Relaxed point defects in NiPdSi2 (P21/m)

Each is one defect in a periodic cell, named by the atoms that it adds and removes. Nearby atoms may have rearranged, and its site needn't be the most stable one. Unless it was free, the lattice is the bulk crystal's, which may come from another functional.

Bi in place of one Ni atom (BiNi15Pd16Si32), relaxed in r2SCAN:
64
Lattice="-5.3067 6.8196 -5.8657 -5.3067 -6.8196 -5.8657 -5.4111 -6.8196 5.8544" pbc="T T T"
Si -8.933 -1.045 -9.144
Si -12.19 -2.589 -8.399
Ni -10.709 -4.28 -7.725
Ni -10.638 -1.04 -7.561
Pd -8.04 -4.269 -7.111
Pd -13.373 -4.248 -7.045
Pd -7.985 -0.832 -6.967
Pd -7.985 2.536 -6.967
Si -15.175 -5.967 -6.564
Si -9.89 -5.967 -6.393
Si -9.822 -2.678 -6.266
Si -9.765 0.852 -6.275
Si -6.18 -4.093 -5.656
Si -11.569 -4.308 -5.42
Si -6.141 -0.846 -5.416
Si -6.141 2.551 -5.416
Pd -8.119 -5.967 -4.845
Pd -13.454 -5.967 -4.7
Pd -7.966 -2.622 -4.74
Pd -7.961 0.852 -4.703
Ni -10.694 -5.967 -4.06
Ni -5.263 -2.542 -4.118
Ni -5.28 0.852 -4.073
Ni -5.263 4.247 -4.118
Ni -10.621 -2.688 -4.022
Bi -5.577 -5.967 -3.809
Si -3.778 -0.827 -3.466
Si -3.778 2.532 -3.466
Si -9.068 -7.594 -3.387
Si -9.068 -4.341 -3.387
Si -9.088 -0.896 -3.448
Si -3.626 -4.07 -3.278
Si -12.257 -9.337 -2.478
Si -12.336 -5.967 -2.513
Si -12.257 -2.597 -2.478
Si -6.884 -2.525 -2.533
Si -6.927 0.852 -2.487
Ni -10.75 -11.053 -1.952
Ni -10.75 -0.881 -1.952
Ni -10.747 -7.601 -1.855
Ni -10.747 -4.334 -1.855
Ni -5.402 -0.835 -1.859
Ni -5.332 -4.075 -1.695
Si -6.681 -5.967 -1.3
Pd -8.065 -7.82 -1.174
Pd -8.065 -4.114 -1.174
Pd -8.066 -0.867 -1.179
Pd -2.733 -0.846 -1.245
Si -9.873 -9.357 -0.54
Si -9.88 -5.967 -0.478
Si -9.873 -2.577 -0.54
Si -4.515 -2.436 -0.401
Si -0.873 -1.022 0.21
Si -6.263 -0.807 0.446
Si -6.154 -7.769 0.561
Si -6.154 -4.166 0.561
Pd -7.98 -5.967 1.026
Pd -8.012 -9.363 1.119
Pd -8.012 -2.571 1.119
Pd -2.66 -2.493 1.126
Ni -5.313 -5.967 1.823
Ni -5.314 -2.426 1.844
Si -3.781 -4.218 2.418
Si -6.987 -5.967 3.318

Bi in place of one Pd atom (BiNi16Pd15Si32), relaxed in r2SCAN:
64
Lattice="-5.3067 6.8196 -5.8657 -5.3067 -6.8196 -5.8657 -5.4111 -6.8196 5.8544" pbc="T T T"
Si -9.611 -1.102 -9.245
Si -11.971 -2.476 -8.33
Ni -10.681 -4.309 -7.684
Ni -10.759 -0.631 -7.418
Pd -8.059 -0.812 -7.1
Pd -8.059 2.517 -7.1
Pd -13.309 -4.177 -7.033
Pd -7.997 -4.201 -7.002
Si -9.796 -5.967 -6.311
Si -9.803 -2.462 -6.338
Si -9.841 0.852 -6.054
Si -6.186 -0.707 -5.608
Si -6.186 2.412 -5.608
Si -11.369 -4.141 -5.473
Si -6.137 -4.132 -5.376
Bi -13.42 -5.967 -4.67
Pd -7.955 -5.967 -4.745
Pd -7.954 -2.52 -4.715
Pd -7.947 0.852 -4.698
Ni -5.351 -5.967 -4.213
Ni -5.305 -2.198 -4.216
Ni -5.305 3.903 -4.216
Ni -10.566 -5.967 -4.076
Ni -5.265 0.852 -4.126
Ni -10.616 -2.557 -4.008
Si -9.013 -7.687 -3.436
Si -9.013 -4.247 -3.436
Si -4.304 -4.013 -3.379
Si -9.071 -0.865 -3.372
Si -3.696 -0.817 -3.363
Si -3.696 2.521 -3.363
Si -12.317 -9.345 -2.505
Si -6.963 -5.967 -2.515
Si -12.317 -2.589 -2.505
Si -6.664 -2.639 -2.464
Si -6.9 0.852 -2.474
Si -12.015 -5.967 -2.257
Ni -10.689 -7.736 -1.947
Ni -10.689 -4.198 -1.947
Ni -10.736 -10.99 -1.843
Ni -10.736 -0.944 -1.843
Ni -5.374 -0.805 -1.818
Ni -5.452 -4.483 -1.553
Pd -8.035 -7.719 -1.17
Pd -8.035 -4.215 -1.17
Pd -8.003 -0.937 -1.168
Pd -2.69 -0.914 -1.137
Si -10.083 -12.787 -0.699
Si -9.779 -5.967 -0.6
Si -9.844 -9.327 -0.506
Si -4.497 -2.652 -0.472
Si -9.844 -2.607 -0.506
Si -6.062 -0.974 0.392
Si -0.83 -0.983 0.489
Si -6.252 -7.662 0.627
Si -6.252 -4.272 0.627
Pd -8.037 -9.413 1.176
Pd -8.019 -5.967 1.152
Pd -2.647 -2.595 1.15
Pd -8.037 -2.521 1.176
Ni -5.309 -2.558 1.857
Ni -5.334 -5.967 2.011
Si -3.765 -4.249 2.494
Si -7.027 -5.967 3.457

Bi in place of one Si atom (BiNi16Pd16Si31), relaxed in r2SCAN:
64
Lattice="-5.3067 6.8196 -5.8657 -5.3067 -6.8196 -5.8657 -5.4111 -6.8196 5.8544" pbc="T T T"
Si -9.075 -0.848 -9.243
Si -12.276 -2.516 -8.34
Ni -10.699 -4.208 -7.771
Ni -10.71 -0.819 -7.685
Pd -13.348 -4.263 -7.047
Pd -7.999 -4.277 -7.038
Pd -8.057 -0.975 -6.946
Pd -8.057 2.68 -6.946
Si -9.792 -5.967 -6.543
Si -15.19 -5.967 -6.358
Si -9.833 -2.553 -6.349
Si -9.793 0.852 -6.324
Si -11.487 -4.236 -5.501
Si -6.192 -4.288 -5.374
Si -6.165 -0.918 -5.338
Si -6.165 2.623 -5.338
Pd -13.416 -5.967 -4.805
Pd -7.948 -5.967 -4.724
Pd -7.999 -2.614 -4.696
Pd -7.967 0.852 -4.724
Ni -10.509 -5.967 -4.442
Ni -10.641 -2.522 -4.073
Ni -5.29 0.852 -4.07
Ni -5.307 -5.967 -4.016
Ni -5.293 -2.61 -3.981
Ni -5.293 4.315 -3.981
Si -9.212 -7.64 -3.397
Si -9.212 -4.294 -3.397
Si -3.768 -4.267 -3.377
Si -9.098 -0.859 -3.41
Si -3.737 -0.882 -3.423
Si -3.737 2.586 -3.423
Si -12.272 -9.409 -2.48
Bi -12.045 -5.967 -2.471
Si -6.964 -5.967 -2.49
Si -6.969 -2.599 -2.474
Si -12.272 -2.525 -2.48
Si -6.904 0.852 -2.492
Ni -5.392 -0.907 -1.905
Ni -10.731 -11.095 -1.815
Ni -5.403 -4.295 -1.819
Ni -10.731 -0.839 -1.815
Ni -10.664 -7.951 -1.646
Ni -10.664 -3.983 -1.646
Pd -8.041 -0.852 -1.181
Pd -2.692 -0.838 -1.172
Pd -8.048 -7.636 -1.148
Pd -8.048 -4.299 -1.148
Si -9.863 -5.967 -0.462
Si -4.526 -2.562 -0.483
Si -9.837 -9.51 -0.339
Si -9.837 -2.424 -0.339
Si -6.18 -0.879 0.365
Si -6.22 -7.652 0.451
Si -6.22 -4.282 0.451
Si -0.885 -0.827 0.492
Pd -7.985 -9.429 1.153
Pd -8.035 -5.967 1.155
Pd -7.985 -2.506 1.153
Pd -2.692 -2.501 1.17
Ni -5.324 -5.967 1.808
Ni -5.334 -2.593 1.793
Si -3.791 -4.256 2.456
Si -6.961 -5.967 3.373

Hf in place of one Ni atom (HfNi15Pd16Si32), relaxed in r2SCAN:
64
Lattice="-5.3067 6.8196 -5.8657 -5.3067 -6.8196 -5.8657 -5.4111 -6.8196 5.8544" pbc="T T T"
Si -8.83 -1.075 -9.159
Si -12.231 -2.538 -8.356
Ni -10.708 -4.263 -7.663
Ni -10.668 -0.945 -7.629
Pd -8.021 -4.288 -7.066
Pd -13.369 -4.258 -7.038
Pd -7.958 -0.847 -6.954
Pd -7.958 2.552 -6.954
Si -15.19 -5.967 -6.474
Si -9.821 0.852 -6.391
Si -9.832 -5.967 -6.333
Si -9.819 -2.61 -6.29
Si -6.181 -4.27 -5.566
Si -11.546 -4.262 -5.392
Si -6.138 -0.922 -5.336
Si -6.138 2.627 -5.336
Pd -13.269 -5.967 -4.685
Pd -8.022 -5.967 -4.706
Pd -7.981 -2.584 -4.724
Pd -7.977 0.852 -4.729
Ni -5.281 -2.73 -4.074
Ni -5.311 0.852 -4.058
Ni -5.281 4.435 -4.074
Ni -10.645 -5.967 -4.043
Ni -10.628 -2.565 -4.036
Hf -5.142 -5.967 -3.862
Si -9.111 -7.673 -3.371
Si -9.111 -4.261 -3.371
Si -9.084 -0.851 -3.436
Si -3.841 -0.855 -3.434
Si -3.841 2.56 -3.434
Si -3.523 -4.039 -3.293
Si -12.283 -9.368 -2.488
Si -12.272 -5.967 -2.456
Si -12.283 -2.566 -2.488
Si -6.924 -2.576 -2.49
Si -6.933 0.852 -2.481
Si -7.144 -5.967 -2.366
Ni -10.754 -11.055 -1.938
Ni -10.754 -0.879 -1.938
Ni -10.749 -7.666 -1.805
Ni -10.749 -4.268 -1.805
Ni -5.361 -4.17 -1.763
Ni -5.402 -0.852 -1.798
Pd -8.063 -0.857 -1.172
Pd -2.714 -0.827 -1.201
Pd -8.098 -7.706 -1.119
Pd -8.098 -4.229 -1.119
Si -9.874 -9.399 -0.49
Si -9.902 -5.967 -0.451
Si -9.874 -2.535 -0.49
Si -4.512 -2.505 -0.424
Si -0.874 -0.845 0.3
Si -6.185 -7.669 0.439
Si -6.185 -4.265 0.439
Si -6.239 -0.853 0.474
Pd -7.988 -9.279 1.105
Pd -8.052 -5.967 1.126
Pd -7.988 -2.655 1.105
Pd -2.674 -2.53 1.142
Ni -5.336 -5.967 1.766
Ni -5.322 -2.55 1.83
Si -3.777 -4.264 2.43
Si -6.965 -5.967 3.331

Hf in place of one Pd atom (HfNi16Pd15Si32), relaxed in r2SCAN:
64
Lattice="-5.3067 6.8196 -5.8657 -5.3067 -6.8196 -5.8657 -5.4111 -6.8196 5.8544" pbc="T T T"
Si -9.064 -0.794 -9.184
Si -12.222 -2.495 -8.373
Ni -10.686 -4.253 -7.703
Ni -10.696 -0.845 -7.643
Pd -13.357 -4.164 -7.088
Pd -8.013 -4.268 -7.028
Pd -7.989 -0.86 -6.948
Pd -7.989 2.565 -6.948
Si -15.26 -5.967 -6.468
Si -9.826 -5.967 -6.362
Si -9.79 -2.534 -6.334
Si -9.808 0.852 -6.307
Si -6.173 -4.252 -5.432
Si -11.417 -4.108 -5.444
Si -6.148 -0.858 -5.361
Si -6.148 2.563 -5.361
Hf -13.205 -5.967 -4.905
Pd -8 -5.967 -4.716
Pd -7.967 -2.592 -4.723
Pd -7.972 0.852 -4.692
Ni -10.645 -5.967 -4.137
Ni -5.305 -5.967 -4.133
Ni -5.277 -2.581 -4.037
Ni -10.631 -2.481 -4.021
Ni -5.277 0.852 -4.029
Ni -5.277 4.286 -4.037
Si -9.14 -7.671 -3.388
Si -9.14 -4.264 -3.388
Si -9.079 -0.858 -3.404
Si -3.736 -0.898 -3.412
Si -3.736 2.602 -3.412
Si -3.757 -4.321 -3.318
Si -12.294 -9.365 -2.474
Si -6.918 -5.967 -2.488
Si -12.294 -2.57 -2.474
Si -6.915 -2.62 -2.507
Si -12.279 -5.967 -2.435
Si -6.937 0.852 -2.446
Ni -10.77 -11.069 -1.875
Ni -10.77 -0.865 -1.875
Ni -10.749 -7.684 -1.777
Ni -5.389 -4.269 -1.777
Ni -10.749 -4.25 -1.777
Ni -5.379 -0.862 -1.838
Pd -8.05 -0.951 -1.222
Pd -2.706 -0.847 -1.163
Pd -8.051 -7.667 -1.14
Pd -8.051 -4.267 -1.14
Si -9.87 -9.398 -0.459
Si -9.874 -5.967 -0.466
Si -4.483 -2.581 -0.469
Si -9.87 -2.537 -0.459
Si -6.11 -1.007 0.421
Si -0.866 -0.863 0.434
Si -6.244 -7.662 0.483
Si -6.244 -4.273 0.483
Pd -8.044 -5.967 1.148
Pd -2.661 -2.523 1.143
Pd -8.024 -9.476 1.156
Pd -8.024 -2.459 1.156
Ni -5.347 -5.967 1.827
Ni -5.324 -2.634 1.845
Si -3.772 -4.256 2.462
Si -6.996 -5.967 3.376

Hf in place of one Si atom (HfNi16Pd16Si31), relaxed in r2SCAN:
64
Lattice="-5.3067 6.8196 -5.8657 -5.3067 -6.8196 -5.8657 -5.4111 -6.8196 5.8544" pbc="T T T"
Si -9.092 -0.882 -9.246
Si -12.333 -2.668 -8.391
Ni -10.728 -1.214 -7.769
Ni -10.677 -4.231 -7.7
Pd -13.371 -4.336 -7.027
Pd -7.973 -4.247 -7.005
Pd -7.979 -0.933 -7.015
Pd -7.979 2.638 -7.015
Si -9.789 -5.967 -6.368
Si -15.2 -5.967 -6.291
Si -9.794 -2.598 -6.272
Si -11.535 -4.323 -5.433
Si -6.127 -4.238 -5.372
Si -6.154 -0.801 -5.441
Si -6.154 2.506 -5.441
Pd -7.988 0.852 -4.758
Pd -13.355 -5.967 -4.694
Pd -7.951 -5.967 -4.737
Pd -7.969 -2.563 -4.717
Ni -5.293 -2.462 -4.092
Ni -5.255 0.852 -4.055
Ni -5.293 4.167 -4.092
Ni -10.66 -5.967 -4.035
Ni -5.258 -5.967 -3.997
Ni -10.62 -2.72 -4.021
Si -9.04 -7.629 -3.365
Si -9.04 -4.305 -3.365
Si -3.785 -4.233 -3.381
Si -9.162 -0.851 -3.442
Si -3.702 -0.847 -3.387
Si -3.702 2.552 -3.387
Si -12.226 -9.391 -2.481
Si -6.949 -5.967 -2.519
Si -12.226 -2.544 -2.481
Si -7.026 -2.447 -2.526
Si -6.889 0.852 -2.506
Si -12.342 -5.967 -2.437
Ni -5.422 -3.9 -1.903
Ni -10.728 -11.092 -1.795
Ni -10.718 -7.627 -1.837
Ni -10.718 -4.308 -1.837
Ni -5.37 -0.883 -1.834
Ni -10.728 -0.842 -1.795
Pd -8.064 -0.779 -1.161
Pd -7.996 -7.68 -1.143
Pd -7.996 -4.254 -1.143
Pd -2.666 -0.867 -1.139
Hf -4.772 -5.967 -0.707
Si -9.857 -9.35 -0.494
Si -9.808 -5.967 -0.475
Si -9.857 -2.584 -0.494
Si -4.487 -2.517 -0.406
Si -6.228 -0.791 0.433
Si -0.82 -0.876 0.493
Si -6.221 -7.824 0.599
Si -6.221 -4.11 0.599
Pd -8.031 -9.403 1.138
Pd -7.977 -5.967 1.145
Pd -2.663 -2.552 1.149
Pd -8.031 -2.531 1.138
Ni -5.314 -2.395 1.845
Ni -5.34 -5.967 1.855
Si -3.856 -4.264 2.423
Si -6.973 -5.967 3.407

Ag in place of one Ni atom (AgNi15Pd16Si32), relaxed in r2SCAN:
64
Lattice="-5.3067 6.8196 -5.8657 -5.3067 -6.8196 -5.8657 -5.4111 -6.8196 5.8544" pbc="T T T"
Si -8.931 -0.942 -9.182
Si -12.208 -2.546 -8.356
Ni -10.695 -4.261 -7.683
Ni -10.678 -0.855 -7.658
Pd -8.034 -4.262 -7.048
Pd -13.343 -4.242 -7.029
Pd -7.975 -0.853 -6.975
Pd -7.975 2.558 -6.975
Si -15.121 -5.967 -6.482
Si -9.832 -5.967 -6.333
Si -9.826 -2.561 -6.324
Si -9.805 0.852 -6.313
Si -6.2 -4.187 -5.534
Si -11.522 -4.265 -5.401
Si -6.143 -0.869 -5.374
Si -6.143 2.574 -5.374
Pd -13.334 -5.967 -4.719
Pd -8 -5.967 -4.725
Pd -7.983 -2.573 -4.722
Pd -7.969 0.852 -4.71
Ni -10.638 -2.562 -4.051
Ni -5.276 -2.614 -4.059
Ni -5.276 4.318 -4.059
Ni -10.652 -5.967 -4.046
Ag -5.288 -5.967 -3.992
Ni -5.289 0.852 -4.046
Si -9.106 -7.666 -3.389
Si -9.106 -4.268 -3.389
Si -9.09 -0.855 -3.409
Si -3.78 -0.853 -3.417
Si -3.78 2.558 -3.417
Si -3.625 -4.173 -3.316
Si -12.273 -9.367 -2.484
Si -12.289 -5.967 -2.477
Si -12.273 -2.567 -2.484
Si -6.902 -2.569 -2.491
Si -6.92 0.852 -2.474
Si -7.066 -5.967 -2.369
Ni -10.748 -11.068 -1.88
Ni -10.748 -0.866 -1.88
Ni -10.738 -7.658 -1.817
Ni -10.738 -4.276 -1.817
Ni -5.372 -4.26 -1.793
Ni -5.389 -0.854 -1.817
Pd -8.036 -0.873 -1.163
Pd -2.727 -0.852 -1.183
Pd -8.063 -7.721 -1.133
Pd -8.063 -4.213 -1.133
Si -9.864 -9.385 -0.483
Si -9.872 -5.967 -0.46
Si -4.519 -2.553 -0.458
Si -9.864 -2.549 -0.483
Si -0.893 -0.927 0.332
Si -6.203 -7.669 0.465
Si -6.203 -4.266 0.465
Si -6.215 -0.85 0.465
Pd -8.016 -9.358 1.136
Pd -8.038 -5.967 1.129
Pd -8.016 -2.576 1.136
Pd -2.676 -2.541 1.143
Ni -5.336 -5.967 1.813
Ni -5.331 -2.553 1.814
Si -3.783 -4.259 2.457
Si -6.985 -5.967 3.362

Ag in place of one Pd atom (AgNi16Pd15Si32), relaxed in r2SCAN:
64
Lattice="-5.3067 6.8196 -5.8657 -5.3067 -6.8196 -5.8657 -5.4111 -6.8196 5.8544" pbc="T T T"
Si -9.106 -0.895 -9.227
Si -12.24 -2.561 -8.344
Ni -10.687 -4.258 -7.697
Ni -10.713 -0.849 -7.666
Pd -13.351 -4.276 -7.022
Pd -7.994 -4.262 -7.018
Pd -7.996 -0.842 -7.018
Pd -7.996 2.547 -7.018
Si -15.227 -5.967 -6.393
Si -9.814 -5.967 -6.344
Si -9.802 -2.543 -6.337
Si -9.825 0.852 -6.319
Si -6.158 -4.255 -5.398
Si -11.469 -4.214 -5.437
Si -6.156 -0.845 -5.413
Si -6.156 2.55 -5.413
Ag -13.314 -5.967 -4.746
Pd -7.978 -5.967 -4.72
Pd -7.976 -2.554 -4.722
Pd -7.978 0.852 -4.72
Ni -10.646 -5.967 -4.084
Ni -5.274 -5.967 -4.058
Ni -5.28 0.852 -4.059
Ni -10.638 -2.542 -4.045
Ni -5.294 -2.532 -4.045
Ni -5.294 4.237 -4.045
Si -9.101 -7.674 -3.401
Si -9.101 -4.261 -3.401
Si -3.8 -4.219 -3.361
Si -3.735 -0.857 -3.393
Si -9.098 -0.849 -3.395
Si -3.735 2.561 -3.393
Si -12.291 -9.372 -2.49
Si -6.93 -5.967 -2.487
Si -12.291 -2.563 -2.49
Si -6.933 -2.554 -2.478
Si -6.911 0.852 -2.487
Si -12.193 -5.967 -2.418
Ni -10.744 -11.063 -1.837
Ni -10.729 -7.705 -1.826
Ni -5.406 -4.266 -1.8
Ni -10.729 -4.229 -1.826
Ni -10.744 -0.871 -1.837
Ni -5.38 -0.856 -1.832
Pd -8.051 -7.67 -1.154
Pd -8.051 -4.265 -1.154
Pd -2.687 -0.853 -1.152
Pd -8.044 -0.838 -1.156
Si -9.862 -9.386 -0.46
Si -9.865 -5.967 -0.489
Si -4.496 -2.572 -0.472
Si -9.862 -2.549 -0.46
Si -6.162 -0.901 0.429
Si -6.221 -7.671 0.468
Si -6.221 -4.264 0.468
Si -0.851 -0.859 0.468
Pd -8.028 -9.397 1.138
Pd -8.033 -5.967 1.142
Pd -2.669 -2.561 1.144
Pd -8.028 -2.537 1.138
Ni -5.339 -5.967 1.818
Ni -5.331 -2.573 1.821
Si -3.791 -4.265 2.47
Si -6.973 -5.967 3.384

Ag in place of one Si atom (AgNi16Pd16Si31), relaxed in r2SCAN:
64
Lattice="-5.3067 6.8196 -5.8657 -5.3067 -6.8196 -5.8657 -5.4111 -6.8196 5.8544" pbc="T T T"
Si -9.063 -0.879 -9.238
Si -12.305 -2.629 -8.379
Ni -10.794 -1.06 -7.818
Ni -10.679 -4.243 -7.68
Pd -7.933 -0.966 -7.051
Pd -7.933 2.671 -7.051
Pd -13.358 -4.296 -6.999
Pd -7.995 -4.239 -6.996
Ag -9.834 0.852 -6.456
Si -15.182 -5.967 -6.312
Si -9.806 -5.967 -6.333
Si -9.812 -2.521 -6.337
Si -11.522 -4.27 -5.393
Si -6.158 -4.243 -5.377
Si -6.162 -0.821 -5.42
Si -6.162 2.526 -5.42
Pd -13.353 -5.967 -4.698
Pd -7.971 -5.967 -4.725
Pd -7.994 -2.532 -4.715
Pd -7.897 0.852 -4.63
Ni -10.633 -2.563 -4.057
Ni -5.295 -2.503 -4.073
Ni -5.295 4.208 -4.073
Ni -10.664 -5.967 -4.038
Ni -5.283 -5.967 -4.04
Ni -5.242 0.852 -4.039
Si -9.085 -7.664 -3.404
Si -9.085 -4.27 -3.404
Si -3.756 -4.235 -3.372
Si -3.716 -0.856 -3.379
Si -9.122 -0.815 -3.394
Si -3.716 2.561 -3.379
Si -12.255 -9.413 -2.512
Si -6.898 -5.967 -2.471
Si -12.255 -2.522 -2.512
Si -6.999 -2.486 -2.513
Si -12.327 -5.967 -2.439
Si -6.877 0.852 -2.448
Ni -5.487 -4.055 -1.953
Ni -10.74 -11.084 -1.8
Ni -10.712 -7.661 -1.837
Ni -10.712 -4.273 -1.837
Ni -5.372 -0.872 -1.815
Ni -10.74 -0.85 -1.8
Pd -8.049 -7.673 -1.162
Pd -8.049 -4.261 -1.162
Pd -2.688 -0.876 -1.131
Pd -8.051 -0.819 -1.133
Si -9.862 -9.366 -0.47
Si -9.827 -5.967 -0.482
Si -9.862 -2.568 -0.47
Si -4.505 -2.594 -0.471
Si -6.186 -7.657 0.443
Si -6.186 -4.277 0.443
Si -0.851 -0.871 0.488
Si -6.216 -0.845 0.472
Pd -8.018 -9.371 1.13
Pd -8.013 -5.967 1.15
Pd -8.018 -2.564 1.13
Pd -2.687 -2.583 1.151
Ni -5.327 -2.552 1.809
Ni -5.387 -5.967 1.922
Si -3.815 -4.3 2.472
Si -7.008 -5.967 3.426

Al in place of one Ni atom (AlNi15Pd16Si32), relaxed in r2SCAN:
64
Lattice="-5.3067 6.8196 -5.8657 -5.3067 -6.8196 -5.8657 -5.4111 -6.8196 5.8544" pbc="T T T"
Si -8.955 -0.991 -9.176
Si -12.206 -2.568 -8.348
Ni -10.697 -4.281 -7.663
Ni -10.677 -0.875 -7.666
Pd -13.365 -4.267 -7.017
Pd -8.014 -4.276 -7.041
Pd -7.985 -0.853 -6.979
Pd -7.985 2.558 -6.979
Si -15.196 -5.967 -6.456
Si -9.814 -5.967 -6.294
Si -9.829 -2.588 -6.308
Si -9.813 0.852 -6.337
Si -6.149 -4.188 -5.545
Si -11.54 -4.28 -5.387
Si -6.149 -0.864 -5.391
Si -6.149 2.569 -5.391
Pd -13.429 -5.967 -4.666
Pd -7.941 -5.967 -4.679
Pd -7.977 -2.583 -4.719
Pd -7.972 0.852 -4.718
Ni -5.279 -2.577 -4.067
Ni -5.292 0.852 -4.051
Ni -5.279 4.282 -4.067
Ni -10.66 -5.967 -4.04
Al -5.259 -5.967 -4.015
Ni -10.635 -2.576 -4.048
Si -9.102 -7.66 -3.39
Si -9.102 -4.275 -3.39
Si -9.085 -0.86 -3.419
Si -3.786 -0.84 -3.408
Si -3.786 2.545 -3.408
Si -3.648 -4.124 -3.31
Si -12.272 -9.364 -2.482
Si -12.293 -5.967 -2.472
Si -12.272 -2.571 -2.482
Si -6.9 -2.547 -2.482
Si -6.927 0.852 -2.478
Si -6.995 -5.967 -2.35
Ni -10.751 -11.06 -1.91
Ni -10.751 -0.874 -1.91
Ni -10.74 -7.646 -1.83
Ni -10.74 -4.288 -1.83
Ni -5.37 -4.24 -1.8
Ni -5.391 -0.834 -1.798
Pd -8.058 -0.847 -1.151
Pd -2.708 -0.838 -1.175
Pd -8.054 -7.714 -1.141
Pd -8.054 -4.221 -1.141
Si -9.862 -9.364 -0.503
Si -9.872 -5.967 -0.465
Si -9.862 -2.571 -0.503
Si -4.522 -2.527 -0.442
Si -0.842 -0.927 0.32
Si -6.195 -7.682 0.461
Si -6.195 -4.252 0.461
Si -6.234 -0.835 0.478
Pd -8.021 -9.342 1.13
Pd -8.037 -5.967 1.125
Pd -8.021 -2.592 1.13
Pd -2.67 -2.531 1.147
Ni -5.334 -5.967 1.791
Ni -5.329 -2.539 1.817
Si -3.779 -4.254 2.447
Si -6.977 -5.967 3.348

Al in place of one Pd atom (AlNi16Pd15Si32), relaxed in r2SCAN:
64
Lattice="-5.3067 6.8196 -5.8657 -5.3067 -6.8196 -5.8657 -5.4111 -6.8196 5.8544" pbc="T T T"
Si -9.094 -0.901 -9.233
Si -12.251 -2.57 -8.328
Ni -10.691 -4.244 -7.702
Ni -10.709 -0.84 -7.671
Pd -13.349 -4.346 -6.973
Pd -7.992 -4.268 -7.013
Pd -8.002 -0.849 -7.011
Pd -8.002 2.554 -7.011
Si -15.269 -5.967 -6.391
Si -9.817 -5.967 -6.366
Si -9.794 -2.526 -6.34
Si -9.824 0.852 -6.31
Si -11.438 -4.171 -5.453
Si -6.157 -4.246 -5.382
Si -6.158 -0.846 -5.412
Si -6.158 2.551 -5.412
Al -13.275 -5.967 -4.772
Pd -7.994 -5.967 -4.715
Pd -7.979 -2.564 -4.71
Pd -7.973 0.852 -4.714
Ni -10.738 -5.967 -4.15
Ni -5.219 -5.967 -4.097
Ni -5.267 0.852 -4.074
Ni -10.638 -2.52 -4.041
Ni -5.296 -2.522 -4.031
Ni -5.296 4.227 -4.031
Si -9.136 -7.662 -3.411
Si -9.136 -4.272 -3.411
Si -3.787 -4.213 -3.367
Si -3.729 -0.862 -3.392
Si -9.086 -0.848 -3.382
Si -3.729 2.567 -3.392
Si -12.294 -9.384 -2.489
Si -6.917 -5.967 -2.51
Si -12.294 -2.551 -2.489
Si -6.944 -2.544 -2.463
Si -6.885 0.852 -2.499
Si -12.203 -5.967 -2.409
Ni -10.74 -11.06 -1.831
Ni -10.744 -7.72 -1.819
Ni -5.402 -4.275 -1.805
Ni -10.744 -4.214 -1.819
Ni -10.74 -0.874 -1.831
Ni -5.384 -0.871 -1.836
Pd -8.053 -7.658 -1.165
Pd -8.053 -4.276 -1.165
Pd -8.042 -0.768 -1.107
Pd -2.686 -0.847 -1.147
Si -9.86 -9.385 -0.45
Si -9.873 -5.967 -0.505
Si -4.487 -2.589 -0.474
Si -9.86 -2.549 -0.45
Si -6.132 -0.944 0.413
Si -6.228 -7.66 0.464
Si -6.228 -4.274 0.464
Si -0.851 -0.869 0.484
Pd -8.019 -9.397 1.127
Pd -8.035 -5.967 1.141
Pd -8.019 -2.538 1.127
Pd -2.672 -2.551 1.156
Ni -5.336 -5.967 1.821
Ni -5.331 -2.594 1.825
Si -3.779 -4.266 2.484
Si -6.968 -5.967 3.386

Al in place of one Si atom (AlNi16Pd16Si31), relaxed in r2SCAN:
64
Lattice="-5.3067 6.8196 -5.8657 -5.3067 -6.8196 -5.8657 -5.4111 -6.8196 5.8544" pbc="T T T"
Si -9.057 -0.865 -9.243
Si -12.27 -2.592 -8.362
Ni -10.682 -4.256 -7.683
Ni -10.723 -0.963 -7.725
Pd -13.358 -4.285 -7.019
Pd -7.991 -4.26 -7.008
Pd -7.974 -0.888 -7.021
Pd -7.974 2.593 -7.021
Al -9.791 0.852 -6.429
Si -15.178 -5.967 -6.329
Si -9.802 -5.967 -6.331
Si -9.808 -2.555 -6.322
Si -11.526 -4.273 -5.405
Si -6.155 -4.259 -5.392
Si -6.157 -0.84 -5.408
Si -6.157 2.545 -5.408
Pd -13.347 -5.967 -4.71
Pd -7.967 -5.967 -4.709
Pd -7.981 -2.552 -4.719
Pd -7.956 0.852 -4.713
Ni -10.641 -2.579 -4.051
Ni -5.289 -2.536 -4.053
Ni -5.289 4.241 -4.053
Ni -10.651 -5.967 -4.047
Ni -5.28 -5.967 -4.036
Ni -5.27 0.852 -4.046
Si -9.09 -7.666 -3.392
Si -9.09 -4.268 -3.392
Si -3.75 -4.249 -3.377
Si -3.73 -0.853 -3.385
Si -9.117 -0.836 -3.411
Si -3.73 2.558 -3.385
Si -12.273 -9.392 -2.496
Si -12.298 -5.967 -2.467
Si -6.885 -5.967 -2.451
Si -12.273 -2.543 -2.496
Si -6.963 -2.523 -2.497
Si -6.91 0.852 -2.48
Ni -5.416 -4.152 -1.86
Ni -10.74 -11.087 -1.824
Ni -10.732 -7.672 -1.832
Ni -10.732 -4.262 -1.832
Ni -5.375 -0.859 -1.818
Ni -10.74 -0.847 -1.824
Pd -8.05 -7.677 -1.156
Pd -8.05 -4.258 -1.156
Pd -8.051 -0.83 -1.153
Pd -2.685 -0.854 -1.142
Si -9.868 -9.378 -0.474
Si -9.852 -5.967 -0.481
Si -9.868 -2.557 -0.474
Si -4.501 -2.559 -0.457
Si -6.215 -7.691 0.462
Si -6.215 -4.243 0.462
Si -0.849 -0.856 0.474
Si -6.219 -0.842 0.461
Pd -8.03 -9.378 1.134
Pd -8.027 -5.967 1.141
Pd -8.03 -2.557 1.134
Pd -2.674 -2.563 1.146
Ni -5.355 -5.967 1.817
Ni -5.334 -2.536 1.815
Si -3.81 -4.278 2.455
Si -6.981 -5.967 3.386
